Relaxed surfaces of VTiO3 (R-3)

Miller indices refer to the conventional cell with roughly a = 5.0 Å, c = 13.9 Å. A slab's termination, or an adsorbate's site, needn't be the most stable one. Unless it was free, the lattice is the bulk crystal's, which may come from another functional.

A (11-20) slab with H added as an adsorbate (1 H, 48 O, 16 Ti and 16 V atoms, net moment 0.7 μB), relaxed in RPBE with the first 40 atoms held:
81
Lattice="8.8394 0 0 -2.9465 9.4464 0 0 0 24.287" pbc="T T F"
O 4.424 3.41 6.205
O -1.469 8.133 6.205
O 1.376 3.482 6.376
O 7.507 3.488 6.352
O 1.614 8.211 6.352
O 4.323 8.205 6.376
Ti 2.988 2.723 7.035
V 5.907 4.351 7.048
Ti 5.935 7.446 7.035
V 0.014 9.074 7.048
V 5.872 0.092 7.231
Ti -0.009 2.278 7.19
V -0.021 4.815 7.231
Ti 2.938 7.001 7.19
O 1.552 1.157 7.645
O 4.499 5.88 7.645
O 4.231 1.149 7.843
O -1.662 5.872 7.843
O 7.4 1.207 8.038
O 1.507 5.93 8.038
O -0.021 3.479 8.732
O 2.925 8.203 8.732
O 3.051 3.505 8.792
O 5.997 8.229 8.792
O 5.789 3.513 8.865
O -0.104 8.236 8.865
V 1.476 0.158 9.564
Ti 4.332 2.07 9.564
V 1.484 4.592 9.629
V 4.422 4.881 9.564
Ti -1.561 6.793 9.564
V 4.43 9.315 9.629
Ti 7.278 2.548 9.68
Ti 1.385 7.271 9.68
O -0.116 1.222 10.432
O 5.937 1.199 10.384
O 0.044 5.922 10.384
O 2.83 5.945 10.432
O 2.984 1.194 10.594
O 5.931 5.917 10.594
O 4.381 3.525 11.18
O -1.516 8.252 11.191
O 7.485 3.502 11.348
O 1.585 8.228 11.347
O 1.434 3.509 11.405
O 4.363 8.263 11.407
Ti 0.094 2.169 12.108
Ti 3.057 6.883 12.121
V 5.842 0.145 12.174
Ti 3.059 2.612 12.217
V 5.886 4.571 12.198
V -0.004 4.845 12.154
Ti 5.957 7.381 12.224
V 0.002 9.283 12.241
O 1.561 1.189 12.923
O 4.537 5.968 12.907
O 4.306 1.242 13.025
O 7.374 1.233 13.046
O -1.572 5.932 12.976
O 1.496 5.947 13.052
O -0.044 3.5 13.744
O 2.888 8.239 13.745
O 3.118 3.545 13.901
O 5.821 3.559 14.014
O 6.061 8.276 13.957
O -0.087 8.256 14.125
Ti 7.34 2.436 14.576
V 1.486 4.602 14.555
Ti 1.492 7.136 14.6
V 4.416 9.348 14.553
V 1.423 0.34 14.734
Ti -1.502 6.699 14.729
V 4.459 4.918 14.849
Ti 4.331 2.077 14.91
O -0.161 1.218 15.417
O 5.969 1.25 15.411
O 0.107 5.945 15.405
O 2.822 5.906 15.372
O 5.915 5.95 15.535
O 2.903 1.249 15.574
H 4.367 3.624 16.093

A (11-20) slab with H added as an adsorbate (1 H, 48 O, 16 Ti and 16 V atoms, net moment 1 μB), relaxed in RPBE with the first 40 atoms held:
81
Lattice="8.8394 0 0 -2.9465 9.4464 0 0 0 24.287" pbc="T T F"
O 4.424 3.41 6.205
O -1.469 8.133 6.205
O 1.376 3.482 6.376
O 7.507 3.488 6.352
O 1.614 8.211 6.352
O 4.323 8.205 6.376
Ti 2.988 2.723 7.035
V 5.907 4.351 7.048
Ti 5.935 7.446 7.035
V 0.014 9.074 7.048
V 5.872 0.092 7.231
Ti -0.009 2.278 7.19
V -0.021 4.815 7.231
Ti 2.938 7.001 7.19
O 1.552 1.157 7.645
O 4.499 5.88 7.645
O 4.231 1.149 7.843
O -1.662 5.872 7.843
O 7.4 1.207 8.038
O 1.507 5.93 8.038
O -0.021 3.479 8.732
O 2.925 8.203 8.732
O 3.051 3.505 8.792
O 5.997 8.229 8.792
O 5.789 3.513 8.865
O -0.104 8.236 8.865
V 1.476 0.158 9.564
Ti 4.332 2.07 9.564
V 1.484 4.592 9.629
V 4.422 4.881 9.564
Ti -1.561 6.793 9.564
V 4.43 9.315 9.629
Ti 7.278 2.548 9.68
Ti 1.385 7.271 9.68
O -0.116 1.222 10.432
O 5.937 1.199 10.384
O 0.044 5.922 10.384
O 2.83 5.945 10.432
O 2.984 1.194 10.594
O 5.931 5.917 10.594
O 4.384 3.53 11.198
O -1.501 8.249 11.186
O 1.425 3.521 11.406
O 7.485 3.506 11.354
O 1.593 8.225 11.36
O 4.368 8.253 11.405
Ti 0.077 2.168 12.116
Ti 3.056 6.916 12.092
V 5.879 0.138 12.164
Ti 3.022 2.642 12.204
V 5.894 4.574 12.221
V -0.01 4.853 12.163
Ti 6.016 7.363 12.247
V -0.004 9.292 12.202
O 1.572 1.205 12.918
O 4.534 5.943 12.936
O 4.306 1.215 13.003
O -1.557 5.965 13.006
O 7.357 1.277 13.064
O 1.511 5.967 13.068
O -0.04 3.527 13.758
O 2.914 8.25 13.767
O 3.097 3.549 13.944
O 6.011 8.354 13.901
O -0.092 8.263 14.094
O 5.792 3.612 14.161
Ti 7.34 2.489 14.599
V 1.475 4.636 14.569
Ti 1.522 7.16 14.606
V 4.425 9.412 14.586
V 4.311 5.034 14.711
Ti -1.405 6.88 14.695
V 1.386 0.378 14.752
Ti 4.339 1.986 14.769
O 0.098 6.003 15.425
O -0.168 1.281 15.462
O 5.957 1.292 15.457
O 2.797 5.939 15.489
O 2.92 1.28 15.596
O 5.851 6.099 15.733
H 5.604 6.399 16.62

A (11-20) slab with H added as an adsorbate (1 H, 48 O, 16 Ti and 16 V atoms, net moment 1 μB), relaxed in RPBE with the first 40 atoms held:
81
Lattice="8.8394 0 0 -2.9465 9.4464 0 0 0 24.287" pbc="T T F"
O 4.424 3.41 6.205
O -1.469 8.133 6.205
O 1.376 3.482 6.376
O 7.507 3.488 6.352
O 1.614 8.211 6.352
O 4.323 8.205 6.376
Ti 2.988 2.723 7.035
V 5.907 4.351 7.048
Ti 5.935 7.446 7.035
V 0.014 9.074 7.048
V 5.872 0.092 7.231
Ti -0.009 2.278 7.19
V -0.021 4.815 7.231
Ti 2.938 7.001 7.19
O 1.552 1.157 7.645
O 4.499 5.88 7.645
O 4.231 1.149 7.843
O -1.662 5.872 7.843
O 7.4 1.207 8.038
O 1.507 5.93 8.038
O -0.021 3.479 8.732
O 2.925 8.203 8.732
O 3.051 3.505 8.792
O 5.997 8.229 8.792
O 5.789 3.513 8.865
O -0.104 8.236 8.865
V 1.476 0.158 9.564
Ti 4.332 2.07 9.564
V 1.484 4.592 9.629
V 4.422 4.881 9.564
Ti -1.561 6.793 9.564
V 4.43 9.315 9.629
Ti 7.278 2.548 9.68
Ti 1.385 7.271 9.68
O -0.116 1.222 10.432
O 5.937 1.199 10.384
O 0.044 5.922 10.384
O 2.83 5.945 10.432
O 2.984 1.194 10.594
O 5.931 5.917 10.594
O 4.378 3.536 11.188
O -1.514 8.252 11.207
O 1.408 3.534 11.419
O 7.475 3.495 11.362
O 1.569 8.218 11.357
O 4.359 8.228 11.395
V 5.896 0.121 12.147
Ti 2.994 6.885 12.128
Ti -0.011 2.125 12.156
Ti 2.99 2.713 12.208
V 5.885 4.558 12.23
V -0.019 4.846 12.171
Ti 5.94 7.373 12.197
V -0.004 9.313 12.212
O 1.596 1.268 12.939
O 4.512 5.93 12.92
O 4.343 1.248 12.961
O 7.431 1.158 12.995
O -1.59 5.929 13.012
O 1.464 5.981 13.089
O 2.902 8.25 13.745
O -0.044 3.494 13.772
O 3.142 3.619 13.897
O 6.079 8.219 13.928
O 5.855 3.546 14.143
O -0.117 8.378 14.278
V 4.479 9.34 14.492
Ti 4.587 2.075 14.641
V 1.462 4.646 14.605
V 4.391 5.1 14.741
Ti -1.571 6.704 14.746
Ti 1.483 7.174 14.653
V 1.752 0.524 14.757
Ti 7.556 2.547 14.975
O -0.001 1.108 15.349
O 6.111 1.247 15.392
O 0.079 6.021 15.417
O 2.795 5.985 15.447
O 3.057 1.453 15.585
O 5.869 6.032 15.609
H -1.048 3.399 16.457

A (11-20) slab with H added as an adsorbate (1 H, 48 O, 16 Ti and 16 V atoms, net moment 1 μB), relaxed in RPBE with the first 40 atoms held:
81
Lattice="8.8394 0 0 -2.9465 9.4464 0 0 0 24.287" pbc="T T F"
O 4.424 3.41 6.205
O -1.469 8.133 6.205
O 1.376 3.482 6.376
O 7.507 3.488 6.352
O 1.614 8.211 6.352
O 4.323 8.205 6.376
Ti 2.988 2.723 7.035
V 5.907 4.351 7.048
Ti 5.935 7.446 7.035
V 0.014 9.074 7.048
V 5.872 0.092 7.231
Ti -0.009 2.278 7.19
V -0.021 4.815 7.231
Ti 2.938 7.001 7.19
O 1.552 1.157 7.645
O 4.499 5.88 7.645
O 4.231 1.149 7.843
O -1.662 5.872 7.843
O 7.4 1.207 8.038
O 1.507 5.93 8.038
O -0.021 3.479 8.732
O 2.925 8.203 8.732
O 3.051 3.505 8.792
O 5.997 8.229 8.792
O 5.789 3.513 8.865
O -0.104 8.236 8.865
V 1.476 0.158 9.564
Ti 4.332 2.07 9.564
V 1.484 4.592 9.629
V 4.422 4.881 9.564
Ti -1.561 6.793 9.564
V 4.43 9.315 9.629
Ti 7.278 2.548 9.68
Ti 1.385 7.271 9.68
O -0.116 1.222 10.432
O 5.937 1.199 10.384
O 0.044 5.922 10.384
O 2.83 5.945 10.432
O 2.984 1.194 10.594
O 5.931 5.917 10.594
O 4.364 3.535 11.187
O -1.512 8.25 11.209
O 1.419 3.534 11.41
O 7.47 3.492 11.356
O 1.594 8.235 11.364
O 4.361 8.235 11.416
Ti 0.027 2.137 12.117
V -0.015 4.861 12.138
Ti 2.967 6.873 12.145
V 5.922 0.136 12.194
V 5.855 4.55 12.225
Ti 5.931 7.347 12.167
V 0.012 9.316 12.21
Ti 3.001 2.722 12.263
O 4.476 5.898 12.904
O 1.618 1.27 12.952
O 4.373 1.262 12.971
O -1.603 5.903 13.006
O 7.507 1.204 13.125
O 1.447 5.976 13.106
O -0.048 3.504 13.682
O 2.909 8.236 13.797
O 3.024 3.604 13.925
O 6.02 8.118 13.916
O 5.745 3.603 14.071
O -0.086 8.382 14.214
V 4.503 9.29 14.537
Ti 4.758 2.084 14.65
V 4.295 5.063 14.729
Ti -1.659 6.67 14.747
Ti 1.471 7.109 14.659
V 1.972 0.545 14.765
V 1.26 4.534 14.788
Ti 7.896 2.404 14.982
O 0.169 0.951 15.378
O 6.306 1.371 15.502
O 2.714 5.938 15.509
O 0.003 6.078 15.461
O 3.256 1.412 15.644
O 5.824 5.947 15.621
H 0.306 3.449 16.05

A (11-20) slab with N added as an adsorbate (1 N, 48 O, 16 Ti and 16 V atoms, net moment 1 μB), relaxed in RPBE with the first 40 atoms held:
81
Lattice="8.8394 0 0 -2.9465 9.4464 0 0 0 24.287" pbc="T T F"
O 4.424 3.41 6.205
O -1.469 8.133 6.205
O 1.376 3.482 6.376
O 7.507 3.488 6.352
O 1.614 8.211 6.352
O 4.323 8.205 6.376
Ti 2.988 2.723 7.035
V 5.907 4.351 7.048
Ti 5.935 7.446 7.035
V 0.014 9.074 7.048
V 5.872 0.092 7.231
Ti -0.009 2.278 7.19
V -0.021 4.815 7.231
Ti 2.938 7.001 7.19
O 1.552 1.157 7.645
O 4.499 5.88 7.645
O 4.231 1.149 7.843
O -1.662 5.872 7.843
O 7.4 1.207 8.038
O 1.507 5.93 8.038
O -0.021 3.479 8.732
O 2.925 8.203 8.732
O 3.051 3.505 8.792
O 5.997 8.229 8.792
O 5.789 3.513 8.865
O -0.104 8.236 8.865
V 1.476 0.158 9.564
Ti 4.332 2.07 9.564
V 1.484 4.592 9.629
V 4.422 4.881 9.564
Ti -1.561 6.793 9.564
V 4.43 9.315 9.629
Ti 7.278 2.548 9.68
Ti 1.385 7.271 9.68
O -0.116 1.222 10.432
O 5.937 1.199 10.384
O 0.044 5.922 10.384
O 2.83 5.945 10.432
O 2.984 1.194 10.594
O 5.931 5.917 10.594
O 4.37 3.524 11.196
O -1.505 8.253 11.174
O 7.465 3.502 11.346
O 1.399 3.541 11.419
O 1.602 8.226 11.356
O 4.396 8.238 11.407
Ti 0.1 2.141 12.136
Ti 3.066 6.914 12.081
V 5.895 0.129 12.16
Ti 2.977 2.659 12.197
V 5.892 4.575 12.228
V -0.075 4.872 12.176
V -0.005 9.293 12.194
Ti 6.061 7.343 12.265
O 1.581 1.234 12.87
O 4.524 5.947 12.934
O 4.308 1.201 12.982
O -1.578 5.977 13.012
O 1.486 5.951 13.026
O 7.38 1.234 13.08
O -0.091 3.517 13.741
O 2.923 8.219 13.772
O 3.111 3.536 13.924
O 6.084 8.31 13.916
O -0.047 8.281 14.016
O 5.737 3.549 14.217
V 1.457 4.604 14.521
Ti 1.448 7.165 14.525
Ti 7.368 2.421 14.641
V 4.454 9.342 14.593
Ti 4.362 1.958 14.718
V 4.462 5.117 14.724
Ti -1.512 6.881 15.047
V 1.437 0.156 15.118
O 5.967 1.214 15.406
O -0.147 1.267 15.445
O 2.823 5.827 15.371
O 0.126 5.96 15.4
O 2.939 1.287 15.556
O 5.817 5.97 15.576
N -1.534 8.394 16.273

A (11-20) slab (48 O, 16 Ti and 16 V atoms), relaxed in RPBE with the first 40 atoms held:
80
Lattice="8.8394 0 0 -2.9465 9.4464 0 0 0 24.287" pbc="T T F"
O 4.424 3.41 6.205
O -1.469 8.133 6.205
O 1.376 3.482 6.376
O 7.507 3.488 6.352
O 1.614 8.211 6.352
O 4.323 8.205 6.376
Ti 2.988 2.723 7.035
V 5.907 4.351 7.048
Ti 5.935 7.446 7.035
V 0.014 9.074 7.048
V 5.872 0.092 7.231
Ti -0.009 2.278 7.19
V -0.021 4.815 7.231
Ti 2.938 7.001 7.19
O 1.552 1.157 7.645
O 4.499 5.88 7.645
O 4.231 1.149 7.843
O -1.662 5.872 7.843
O 7.4 1.207 8.038
O 1.507 5.93 8.038
O -0.021 3.479 8.732
O 2.925 8.203 8.732
O 3.051 3.505 8.792
O 5.997 8.229 8.792
O 5.789 3.513 8.865
O -0.104 8.236 8.865
V 1.476 0.158 9.564
Ti 4.332 2.07 9.564
V 1.484 4.592 9.629
V 4.422 4.881 9.564
Ti -1.561 6.793 9.564
V 4.43 9.315 9.629
Ti 7.278 2.548 9.68
Ti 1.385 7.271 9.68
O -0.116 1.222 10.432
O 5.937 1.199 10.384
O 0.044 5.922 10.384
O 2.83 5.945 10.432
O 2.984 1.194 10.594
O 5.931 5.917 10.594
O 4.382 3.53 11.192
O -1.511 8.252 11.191
O 1.429 3.524 11.402
O 7.483 3.501 11.355
O 1.59 8.224 11.355
O 4.375 8.248 11.402
Ti 0.088 2.174 12.107
Ti 3.035 6.899 12.107
V 5.882 0.132 12.158
Ti 3.034 2.653 12.222
V 5.891 4.566 12.221
V -0.01 4.854 12.157
Ti 5.981 7.377 12.223
V -0.003 9.287 12.222
O 1.578 1.21 12.921
O 4.524 5.934 12.922
O 4.315 1.218 12.995
O -1.576 5.942 12.995
O 7.386 1.244 13.055
O 1.494 5.967 13.054
O -0.034 3.516 13.748
O 2.913 8.239 13.749
O 3.136 3.575 13.942
O 6.082 8.298 13.944
O 5.815 3.567 14.141
O -0.078 8.29 14.142
Ti 7.374 2.447 14.596
V 1.495 4.63 14.557
Ti 1.483 7.168 14.597
V 4.439 9.355 14.558
V 1.457 0.374 14.741
V 4.402 5.095 14.737
Ti 4.376 2 14.753
Ti -1.513 6.725 14.752
O -0.143 1.238 15.436
O 5.99 1.244 15.412
O 0.097 5.963 15.411
O 2.805 5.958 15.436
O 2.941 1.316 15.586
O 5.891 6.037 15.575
